Relaxed structures: Cmcm HfSi2(010) on P21/c HfO2(10-1)

8 cells of HfSi2(010) on 3 of HfO2(10-1), with [101] along [010]; the film is strained by +0.3% and −2.5% in the plane and +1.1% along its normal. The learned potential PET-MAD placed the film on the substrate, for up to three pairs of terminations. DFT then relaxed up to 6 Å on each side of the interface, with the rest of the substrate held and the rest of the film rigid, and the same atoms of each slab alone.

The interface (92 Hf, 120 O and 64 Si atoms), relaxed in r2SCAN+rVV10:
276
Lattice="5.1704 0 0 0 20.1034 0 0 0 48" pbc="T T F"
O 4.761 5.865 6.898
O 4.761 12.566 6.898
O 4.761 19.267 6.898
Hf 4.998 0.942 7.835
O 3.947 2.889 7.805
Hf 4.998 7.643 7.835
O 3.947 9.59 7.805
Hf 4.998 14.344 7.835
O 3.947 16.291 7.805
O 1.231 2.549 8.019
O 1.231 9.25 8.019
O 1.231 15.951 8.019
Hf 0.091 4.399 8.213
Hf 0.091 11.1 8.213
Hf 0.091 17.801 8.213
O 0.968 6.368 8.857
O 0.968 13.069 8.857
O 0.968 19.77 8.857
O 3.497 0.722 9.065
O 3.497 7.423 9.065
O 3.497 14.124 9.065
Hf 2.743 2.687 9.504
Hf 2.743 9.388 9.504
Hf 2.743 16.089 9.504
O 3.851 4.677 9.708
O 3.851 11.378 9.708
O 3.851 18.079 9.708
O 1.332 4.205 10.046
O 1.332 10.906 10.046
O 1.332 17.608 10.046
Hf 2.378 6.146 10.258
Hf 2.378 12.847 10.258
Hf 2.378 19.548 10.258
O 1.713 1.393 10.786
O 1.713 8.094 10.786
O 1.713 14.795 10.786
O 4.292 2.514 10.979
O 4.292 9.215 10.979
O 4.292 15.916 10.979
Hf 4.954 4.398 11.622
Hf 4.954 11.099 11.622
Hf 4.954 17.8 11.622
O 3.93 6.389 11.775
O 3.93 13.091 11.775
O 3.93 19.792 11.775
O 1.254 5.922 12.044
O 1.254 12.623 12.044
O 1.254 19.324 12.044
Hf 0.209 1.22 12.15
Hf 0.209 7.921 12.15
Hf 0.209 14.622 12.15
O 0.848 3.136 12.815
O 0.848 9.838 12.815
O 0.848 16.539 12.815
O 3.433 4.235 12.977
O 3.433 10.936 12.977
O 3.433 17.637 12.977
Hf 2.799 6.173 13.612
Hf 2.799 12.874 13.612
Hf 2.799 19.575 13.612
O 3.837 1.446 13.752
O 3.837 8.147 13.752
O 3.837 14.848 13.752
O 1.334 0.967 14.014
O 1.334 7.668 14.014
O 1.334 14.369 14.014
Hf 2.371 2.941 14.155
Hf 2.371 9.642 14.155
Hf 2.371 16.343 14.155
O 1.737 4.879 14.789
O 1.737 11.58 14.789
O 1.737 18.281 14.789
O 4.323 5.977 14.952
O 4.323 12.678 14.952
O 4.323 19.38 14.952
Hf 4.956 1.214 15.586
Hf 4.956 7.915 15.586
Hf 4.956 14.616 15.586
O 3.919 3.188 15.726
O 3.919 9.889 15.726
O 3.919 16.59 15.726
O 1.252 2.709 15.989
O 1.252 9.41 15.989
O 1.252 16.111 15.989
Hf 0.214 4.683 16.129
Hf 0.214 11.384 16.129
Hf 0.214 18.086 16.129
O 0.848 6.621 16.764
O 0.848 13.322 16.764
O 0.848 20.023 16.764
O 3.433 1.018 16.926
O 3.433 7.72 16.926
O 3.433 14.421 16.926
Hf 2.799 2.956 17.561
Hf 2.799 9.657 17.561
Hf 2.799 16.358 17.561
O 3.837 4.93 17.701
O 3.837 11.631 17.701
O 3.837 18.332 17.701
O 1.334 4.452 17.963
O 1.334 11.153 17.963
O 1.334 17.854 17.963
Hf 2.371 6.426 18.103
Hf 2.371 13.127 18.103
Hf 2.371 19.828 18.103
O 1.737 1.662 18.738
O 1.737 8.363 18.738
O 1.737 15.064 18.738
O 4.323 2.761 18.901
O 4.323 9.462 18.901
O 4.323 16.163 18.901
Hf 4.956 4.698 19.535
Hf 4.956 11.399 19.535
Hf 4.956 18.101 19.535
O 3.919 6.673 19.675
O 3.919 13.374 19.675
O 3.919 20.075 19.675
O 1.252 6.194 19.938
O 1.252 12.895 19.938
O 1.252 19.596 19.938
Hf 0.214 1.467 20.078
Hf 0.214 8.168 20.078
Hf 0.214 14.869 20.078
O 0.848 3.404 20.712
O 0.848 10.105 20.712
O 0.848 16.807 20.712
O 3.433 4.503 20.875
O 3.433 11.204 20.875
O 3.433 17.905 20.875
Hf 2.795 6.412 21.535
Hf 2.787 13.145 21.514
Hf 2.797 19.841 21.524
O 3.831 1.729 21.636
O 3.857 8.407 21.698
O 3.839 15.103 21.658
O 1.335 1.252 21.919
O 1.34 7.931 21.917
O 1.326 14.634 21.9
Hf 2.372 9.901 22.042
Hf 2.361 3.213 22.069
Hf 2.363 16.643 22.054
O 1.656 11.814 22.602
O 1.697 5.138 22.688
O 1.73 18.547 22.682
O 4.336 19.661 22.826
O 4.284 6.247 22.941
O 4.149 12.973 23.038
Hf 4.952 1.475 23.468
Hf 4.998 8.163 23.518
Hf 4.957 14.933 23.475
O 3.924 3.422 23.637
O 3.912 16.84 23.625
O 3.94 10.177 23.677
O 1.26 2.994 23.939
O 1.312 9.648 23.904
O 1.274 16.377 23.906
Hf 0.257 11.672 24.043
Hf 0.176 4.919 24.115
Hf 0.189 18.372 24.1
O 0.986 13.605 24.46
O 0.862 0.199 24.615
O 0.941 6.839 24.646
O 3.417 1.27 24.81
O 3.605 8.039 25.022
O 3.707 14.798 25.084
Hf 2.781 3.152 25.509
Hf 2.809 9.984 25.473
Hf 2.78 16.763 25.475
O 3.777 18.627 25.471
O 3.756 5.101 25.561
O 1.509 11.51 25.683
O 4.016 11.839 25.821
Hf 2.432 13.416 25.791
O 1.343 18.145 25.832
Hf 2.461 6.628 25.934
O 1.285 4.65 25.995
Hf 2.331 20.057 25.958
O 1.593 8.705 26.522
O 1.625 15.228 26.479
O 1.607 1.872 26.58
Si 4.151 11.89 27.638
Si 4.096 1.941 27.841
Si 1.262 4.628 27.768
Si 1.329 14.578 28.048
Si 1.42 9.4 28.089
Si 3.995 16.985 28.119
Si 4.033 7.045 28.356
Hf 1.474 2.038 28.684
Si 1.457 19.562 28.731
Hf 3.937 4.427 28.823
Hf 1.496 11.999 28.806
Hf 3.969 14.479 28.924
Hf 4.044 19.549 28.929
Hf 1.432 6.971 29.005
Hf 4.031 9.541 28.968
Hf 1.403 17.022 29.014
Si 0.145 0.71 31.009
Si 2.701 0.702 30.99
Si 0.126 3.209 30.958
Si 2.705 3.208 30.97
Si 0.123 5.698 31.021
Si 2.72 5.705 31.017
Si 0.165 10.758 30.998
Si 2.709 10.755 31
Si 0.156 13.247 30.97
Si 2.7 13.244 30.994
Si 0.114 15.745 31.041
Si 2.719 15.751 31.036
Si 2.719 18.273 31.049
Si 0.126 8.243 31.059
Si 2.736 8.241 31.057
Si 0.126 18.279 31.059
Hf 4.01 1.946 33.15
Hf 1.425 4.458 33.15
Hf 4.01 6.971 33.15
Hf 1.425 9.484 33.15
Hf 4.01 11.997 33.15
Hf 1.425 14.51 33.15
Hf 4.01 17.023 33.15
Hf 1.425 19.536 33.15
Si 1.426 1.946 33.935
Si 4.011 4.459 33.935
Si 1.426 6.972 33.935
Si 4.011 9.485 33.935
Si 1.426 11.998 33.935
Si 4.011 14.511 33.935
Si 1.426 17.023 33.935
Si 4.011 19.536 33.935
Si 0.135 0.687 35.489
Si 2.721 3.2 35.489
Si 0.135 5.713 35.489
Si 2.721 8.226 35.489
Si 0.135 10.739 35.489
Si 2.721 13.252 35.489
Si 0.135 15.765 35.489
Si 2.721 18.277 35.489
Hf 2.72 0.688 36.277
Hf 0.135 3.2 36.277
Hf 2.72 5.713 36.277
Hf 0.135 8.226 36.277
Hf 2.72 10.739 36.277
Hf 0.135 13.252 36.277
Hf 2.72 15.765 36.277
Hf 0.135 18.278 36.277
Si 1.427 1.946 38.393
Si 4.013 1.947 38.395
Si 1.428 4.46 38.395
Si 4.012 4.459 38.393
Si 1.427 6.972 38.393
Si 4.013 6.973 38.395
Si 1.428 9.485 38.395
Si 4.012 9.485 38.393
Si 1.427 11.998 38.393
Si 4.013 11.998 38.395
Si 1.428 14.511 38.395
Si 4.012 14.511 38.393
Si 1.427 17.024 38.393
Si 4.013 17.024 38.395
Si 1.428 19.537 38.395
Si 4.012 19.537 38.393
Hf 0.134 0.689 40.476
Hf 2.719 3.202 40.476
Hf 0.134 5.715 40.476
Hf 2.719 8.228 40.476
Hf 0.134 10.741 40.476
Hf 2.719 13.254 40.476
Hf 0.134 15.767 40.476
Hf 2.719 18.279 40.476
Si 2.72 0.689 41.199
Si 0.135 3.202 41.199
Si 2.72 5.715 41.199
Si 0.135 8.228 41.199
Si 2.72 10.741 41.199
Si 0.135 13.254 41.199
Si 2.72 15.767 41.199
Si 0.135 18.28 41.199

The strained slab of Cmcm HfSi2(010) alone (32 Hf and 64 Si atoms), relaxed in r2SCAN+rVV10:
96
Lattice="5.1704 0 0 0 20.1034 0 0 0 26.88" pbc="T T F"
Si 4.008 1.924 6.978
Si 1.423 4.437 6.976
Si 4.008 6.95 6.977
Si 1.423 9.462 6.977
Si 4.008 11.976 6.975
Si 1.423 14.488 6.978
Si 4.008 17.001 6.976
Si 1.423 19.515 6.977
Hf 1.423 1.924 7.645
Hf 4.008 4.437 7.645
Hf 1.423 6.949 7.645
Hf 4.008 9.463 7.645
Hf 1.423 11.975 7.645
Hf 4.008 14.488 7.645
Hf 1.423 17.002 7.645
Hf 4.008 19.514 7.645
Si 0.13 0.667 9.754
Si 2.715 0.667 9.753
Si 0.13 3.18 9.753
Si 2.715 3.18 9.754
Si 0.13 5.693 9.754
Si 2.715 5.693 9.753
Si 0.13 8.206 9.753
Si 2.715 8.206 9.754
Si 0.13 10.719 9.754
Si 2.715 10.719 9.753
Si 0.13 13.232 9.753
Si 2.715 13.232 9.754
Si 0.13 15.745 9.754
Si 2.715 15.745 9.753
Si 0.13 18.258 9.753
Si 2.715 18.258 9.754
Hf 4.008 1.924 11.879
Hf 1.423 4.437 11.879
Hf 4.008 6.95 11.879
Hf 1.423 9.463 11.879
Hf 4.008 11.975 11.879
Hf 1.423 14.488 11.879
Hf 4.008 17.001 11.879
Hf 1.423 19.514 11.879
Si 1.423 1.924 12.664
Si 4.008 4.437 12.664
Si 1.423 6.95 12.664
Si 4.008 9.463 12.664
Si 1.423 11.976 12.664
Si 4.008 14.489 12.664
Si 1.423 17.002 12.664
Si 4.008 19.515 12.664
Si 0.133 0.665 14.218
Si 2.718 3.178 14.218
Si 0.133 5.691 14.218
Si 2.718 8.204 14.218
Si 0.133 10.717 14.218
Si 2.718 13.23 14.218
Si 0.133 15.743 14.218
Si 2.718 18.256 14.218
Hf 2.718 0.666 15.006
Hf 0.133 3.179 15.006
Hf 2.718 5.692 15.006
Hf 0.133 8.205 15.006
Hf 2.718 10.718 15.006
Hf 0.133 13.23 15.006
Hf 2.718 15.743 15.006
Hf 0.133 18.256 15.006
Si 1.424 1.925 17.122
Si 4.011 1.925 17.124
Si 1.425 4.438 17.124
Si 4.01 4.438 17.122
Si 1.424 6.95 17.122
Si 4.011 6.951 17.124
Si 1.425 9.464 17.124
Si 4.01 9.463 17.122
Si 1.424 11.976 17.122
Si 4.011 11.977 17.124
Si 1.425 14.49 17.124
Si 4.01 14.489 17.122
Si 1.424 17.002 17.122
Si 4.011 17.003 17.124
Si 1.425 19.515 17.124
Si 4.01 19.515 17.122
Hf 0.132 0.667 19.205
Hf 2.717 3.18 19.205
Hf 0.132 5.693 19.205
Hf 2.717 8.206 19.205
Hf 0.132 10.719 19.205
Hf 2.717 13.232 19.205
Hf 0.132 15.745 19.205
Hf 2.717 18.258 19.205
Si 2.717 0.667 19.929
Si 0.132 3.18 19.929
Si 2.717 5.693 19.929
Si 0.132 8.206 19.929
Si 2.717 10.719 19.929
Si 0.132 13.232 19.929
Si 2.717 15.745 19.929
Si 0.132 18.258 19.929

The interface (92 Hf, 120 O and 64 Si atoms), relaxed in r2SCAN+rVV10:
276
Lattice="5.1704 0 0 0 20.1034 0 0 0 48" pbc="T T F"
O 4.761 5.865 7.025
O 4.761 12.566 7.025
O 4.761 19.267 7.025
O 3.947 2.889 7.932
O 3.947 9.59 7.932
O 3.947 16.291 7.932
Hf 4.998 0.942 7.962
Hf 4.998 7.643 7.962
Hf 4.998 14.344 7.962
O 1.231 2.549 8.146
O 1.231 9.25 8.146
O 1.231 15.951 8.146
Hf 0.091 4.399 8.34
Hf 0.091 11.1 8.34
Hf 0.091 17.801 8.34
O 0.968 6.368 8.984
O 0.968 13.069 8.984
O 0.968 19.77 8.984
O 3.497 0.722 9.192
O 3.497 7.423 9.192
O 3.497 14.124 9.192
Hf 2.743 2.687 9.631
Hf 2.743 9.388 9.631
Hf 2.743 16.089 9.631
O 3.851 4.677 9.835
O 3.851 11.378 9.835
O 3.851 18.079 9.835
O 1.332 4.205 10.173
O 1.332 10.906 10.173
O 1.332 17.608 10.173
Hf 2.378 6.146 10.385
Hf 2.378 12.847 10.385
Hf 2.378 19.548 10.385
O 1.713 1.393 10.913
O 1.713 8.094 10.913
O 1.713 14.795 10.913
O 4.292 2.514 11.106
O 4.292 9.215 11.106
O 4.292 15.916 11.106
Hf 4.954 4.398 11.749
Hf 4.954 11.099 11.749
Hf 4.954 17.8 11.749
O 3.93 6.389 11.902
O 3.93 13.091 11.902
O 3.93 19.792 11.902
O 1.254 5.922 12.171
O 1.254 12.623 12.171
O 1.254 19.324 12.171
Hf 0.209 1.22 12.277
Hf 0.209 7.921 12.277
Hf 0.209 14.622 12.277
O 0.848 3.136 12.941
O 0.848 9.838 12.941
O 0.848 16.539 12.941
O 3.433 4.235 13.104
O 3.433 10.936 13.104
O 3.433 17.637 13.104
Hf 2.799 6.173 13.739
Hf 2.799 12.874 13.739
Hf 2.799 19.575 13.739
O 3.837 1.446 13.879
O 3.837 8.147 13.879
O 3.837 14.848 13.879
O 1.334 0.967 14.141
O 1.334 7.668 14.141
O 1.334 14.369 14.141
Hf 2.371 2.941 14.281
Hf 2.371 9.642 14.281
Hf 2.371 16.343 14.281
O 1.737 4.879 14.916
O 1.737 11.58 14.916
O 1.737 18.281 14.916
O 4.323 5.977 15.079
O 4.323 12.678 15.079
O 4.323 19.38 15.079
Hf 4.956 1.214 15.713
Hf 4.956 7.915 15.713
Hf 4.956 14.616 15.713
O 3.919 3.188 15.853
O 3.919 9.889 15.853
O 3.919 16.59 15.853
O 1.252 2.709 16.116
O 1.252 9.41 16.116
O 1.252 16.111 16.116
Hf 0.214 4.683 16.256
Hf 0.214 11.384 16.256
Hf 0.214 18.086 16.256
O 0.848 6.621 16.89
O 0.848 13.322 16.89
O 0.848 20.023 16.89
O 3.433 1.018 17.053
O 3.433 7.72 17.053
O 3.433 14.421 17.053
Hf 2.799 2.956 17.688
Hf 2.799 9.657 17.688
Hf 2.799 16.358 17.688
O 3.837 4.93 17.828
O 3.837 11.631 17.828
O 3.837 18.332 17.828
O 1.334 4.452 18.09
O 1.334 11.153 18.09
O 1.334 17.854 18.09
Hf 2.371 6.426 18.23
Hf 2.371 13.127 18.23
Hf 2.371 19.828 18.23
O 1.737 1.662 18.865
O 1.737 8.363 18.865
O 1.737 15.064 18.865
O 4.323 2.761 19.028
O 4.323 9.462 19.028
O 4.323 16.163 19.028
Hf 4.956 4.698 19.662
Hf 4.956 11.399 19.662
Hf 4.956 18.101 19.662
O 3.919 6.673 19.802
O 3.919 13.374 19.802
O 3.919 20.075 19.802
O 1.252 6.194 20.065
O 1.252 12.895 20.065
O 1.252 19.596 20.065
Hf 0.214 1.467 20.205
Hf 0.214 8.168 20.205
Hf 0.214 14.869 20.205
O 0.848 3.404 20.839
O 0.848 10.105 20.839
O 0.848 16.807 20.839
O 3.433 4.503 21.002
O 3.433 11.204 21.002
O 3.433 17.905 21.002
Hf 2.8 19.832 21.64
O 3.827 1.714 21.738
Hf 2.792 6.441 21.656
Hf 2.79 13.132 21.662
O 3.84 8.417 21.814
O 3.848 15.114 21.806
O 1.34 1.241 22.032
O 1.33 7.924 22.032
O 1.34 14.646 22.046
Hf 2.372 3.23 22.147
Hf 2.353 9.9 22.183
Hf 2.377 16.627 22.205
O 1.632 11.834 22.747
O 1.727 5.123 22.811
O 1.728 18.556 22.844
O 4.29 6.245 23.019
O 4.322 19.66 22.978
O 4.156 12.969 23.189
Hf 4.962 1.513 23.532
Hf 4.976 14.907 23.644
O 3.969 3.472 23.667
Hf 4.94 8.161 23.664
O 3.896 10.158 23.819
O 3.91 16.894 23.796
O 1.294 2.98 24.045
O 1.257 9.628 23.991
O 1.266 16.389 24.101
Hf 0.202 4.96 24.227
Hf 0.232 11.641 24.206
Hf 0.197 18.373 24.222
O 0.903 6.814 24.729
O 0.79 0.272 24.782
O 0.955 13.636 24.753
O 3.457 1.356 24.871
O 3.643 14.799 25.119
O 3.582 7.959 25.169
Hf 2.807 3.343 25.455
Hf 2.741 9.886 25.618
O 3.799 5.166 25.68
O 1.503 11.461 25.727
Hf 2.734 16.681 25.678
O 3.781 18.639 25.703
Hf 2.346 0.084 25.968
Hf 2.552 13.279 25.967
O 1.31 18.215 26.018
O 1.297 4.574 26.097
Hf 2.311 6.615 26.152
O 3.954 11.63 26.155
O 1.519 8.56 26.509
O 2.443 2.074 26.988
O 2.17 15.12 27.021
Si 3.915 18.587 27.599
Hf 3.919 11.318 28.34
Hf 1.388 3.593 28.378
Hf 1.404 8.706 28.503
Hf 1.25 18.702 28.477
Hf 3.768 1.071 28.621
Hf 4.042 6.149 28.684
Hf 1.39 13.931 28.674
Hf 3.686 16.206 28.654
Si 1.341 11.305 28.94
Si 1.463 6.145 28.954
Si 3.974 8.728 28.963
Si 3.994 3.635 29.122
Si 3.969 13.706 29.222
Si 1.181 1.084 29.307
Si 1.119 16.372 29.444
Si 0.017 9.986 30.642
Si 2.678 17.651 30.629
Si 4.989 19.864 30.621
Si 2.573 2.447 30.69
Si 0.08 4.91 30.721
Si 2.641 7.434 30.663
Si 2.569 12.456 30.714
Si 5.108 14.972 30.889
Hf 0.035 7.451 31.544
Hf 2.597 9.953 31.539
Hf 5.152 2.383 31.554
Hf 2.621 4.92 31.565
Hf 5.146 12.451 31.566
Hf 2.549 15.022 31.582
Hf 0.04 17.496 31.636
Hf 2.481 20.041 31.595
Si 1.284 1.163 33.683
Si 3.869 1.164 33.684
Si 1.284 3.677 33.684
Si 3.869 3.676 33.683
Si 1.284 6.189 33.683
Si 3.869 6.19 33.684
Si 1.284 8.703 33.684
Si 3.869 8.701 33.683
Si 1.284 11.214 33.683
Si 3.869 11.216 33.684
Si 1.284 13.729 33.684
Si 3.869 13.727 33.683
Si 1.284 16.24 33.683
Si 3.869 16.241 33.684
Si 1.284 18.754 33.684
Si 3.869 18.753 33.683
Hf 2.574 2.422 35.798
Hf 5.159 4.934 35.798
Hf 2.574 7.447 35.798
Hf 5.159 9.96 35.798
Hf 2.574 12.473 35.798
Hf 5.159 14.986 35.798
Hf 2.574 17.499 35.798
Hf 5.159 20.012 35.798
Si 5.16 2.422 36.583
Si 2.574 4.935 36.583
Si 5.16 7.448 36.583
Si 2.574 9.961 36.583
Si 5.16 12.474 36.583
Si 2.574 14.987 36.583
Si 5.16 17.5 36.583
Si 2.574 20.012 36.583
Si 3.87 1.162 38.152
Si 1.284 3.675 38.152
Si 3.87 6.188 38.152
Si 1.284 8.701 38.152
Si 3.87 11.214 38.152
Si 1.284 13.727 38.152
Si 3.87 16.24 38.152
Si 1.284 18.753 38.152
Hf 1.284 1.162 38.85
Hf 3.869 3.675 38.85
Hf 1.284 6.188 38.85
Hf 3.869 8.701 38.85
Hf 1.284 11.214 38.85
Hf 3.869 13.727 38.85
Hf 1.284 16.24 38.85
Hf 3.869 18.753 38.85
Si 2.582 2.418 41.016
Si 5.159 2.421 41.009
Si 2.573 4.934 41.009
Si 5.167 4.931 41.016
Si 2.582 7.444 41.016
Si 5.159 7.447 41.009
Si 2.573 9.96 41.009
Si 5.167 9.957 41.016
Si 2.582 12.47 41.016
Si 5.159 12.473 41.009
Si 2.573 14.986 41.009
Si 5.167 14.983 41.016
Si 2.582 17.496 41.016
Si 5.159 17.499 41.009
Si 2.573 20.012 41.009
Si 5.167 20.009 41.016

The strained slab of Cmcm HfSi2(010) alone (32 Hf and 64 Si atoms), relaxed in r2SCAN+rVV10:
96
Lattice="5.1704 0 0 0 20.1034 0 0 0 26.88" pbc="T T F"
Si 3.832 3.675 6.856
Si 3.829 8.701 6.863
Si 3.828 13.726 6.853
Si 3.828 18.752 6.866
Hf 1.248 3.676 7.623
Hf 1.244 8.702 7.625
Hf 1.244 13.728 7.623
Hf 1.244 18.754 7.626
Hf 3.833 1.163 7.668
Hf 3.834 6.187 7.668
Hf 3.833 11.215 7.668
Hf 3.834 16.237 7.667
Si 1.248 1.164 8.408
Si 1.249 6.189 8.407
Si 1.248 11.215 8.408
Si 1.249 16.24 8.407
Si 2.669 2.558 9.668
Si 5 4.796 9.67
Si 2.669 7.584 9.667
Si 4.999 9.822 9.67
Si 2.669 12.61 9.668
Si 5 14.848 9.67
Si 2.67 17.636 9.667
Si 4.998 19.874 9.671
Hf 0.021 2.351 10.648
Hf 2.477 5.004 10.647
Hf 0.021 7.376 10.647
Hf 2.476 10.03 10.647
Hf 0.021 12.402 10.648
Hf 2.477 15.055 10.648
Hf 0.021 17.428 10.647
Hf 2.477 20.081 10.648
Si 1.25 1.164 12.758
Si 3.835 1.165 12.759
Si 1.25 3.678 12.759
Si 3.836 3.677 12.758
Si 1.25 6.19 12.758
Si 3.835 6.191 12.759
Si 1.25 8.704 12.759
Si 3.836 8.703 12.758
Si 1.25 11.216 12.758
Si 3.835 11.217 12.759
Si 1.25 13.73 12.759
Si 3.836 13.729 12.758
Si 1.25 16.242 12.758
Si 3.835 16.243 12.759
Si 1.25 18.756 12.759
Si 3.836 18.755 12.758
Hf 2.54 2.423 14.873
Hf 5.125 4.936 14.873
Hf 2.54 7.449 14.873
Hf 5.125 9.962 14.873
Hf 2.54 12.475 14.873
Hf 5.125 14.988 14.873
Hf 2.54 17.501 14.873
Hf 5.125 20.014 14.873
Si 5.125 2.424 15.658
Si 2.54 4.936 15.658
Si 5.125 7.449 15.658
Si 2.54 9.962 15.658
Si 5.125 12.475 15.658
Si 2.54 14.988 15.658
Si 5.125 17.501 15.658
Si 2.54 20.014 15.658
Si 3.836 1.164 17.227
Si 1.25 3.677 17.227
Si 3.836 6.19 17.227
Si 1.25 8.703 17.227
Si 3.836 11.216 17.227
Si 1.25 13.729 17.227
Si 3.836 16.241 17.227
Si 1.25 18.754 17.227
Hf 1.25 1.164 17.925
Hf 3.835 3.677 17.925
Hf 1.25 6.189 17.925
Hf 3.835 8.702 17.925
Hf 1.25 11.215 17.925
Hf 3.835 13.728 17.925
Hf 1.25 16.241 17.925
Hf 3.835 18.754 17.925
Si 2.548 2.42 20.09
Si 5.125 2.423 20.084
Si 2.539 4.936 20.084
Si 5.133 4.933 20.09
Si 2.548 7.446 20.09
Si 5.125 7.449 20.084
Si 2.539 9.961 20.084
Si 5.133 9.959 20.09
Si 2.548 12.472 20.09
Si 5.125 12.474 20.084
Si 2.539 14.987 20.084
Si 5.133 14.984 20.09
Si 2.548 17.497 20.09
Si 5.125 17.5 20.084
Si 2.539 20.013 20.084
Si 5.133 20.01 20.09
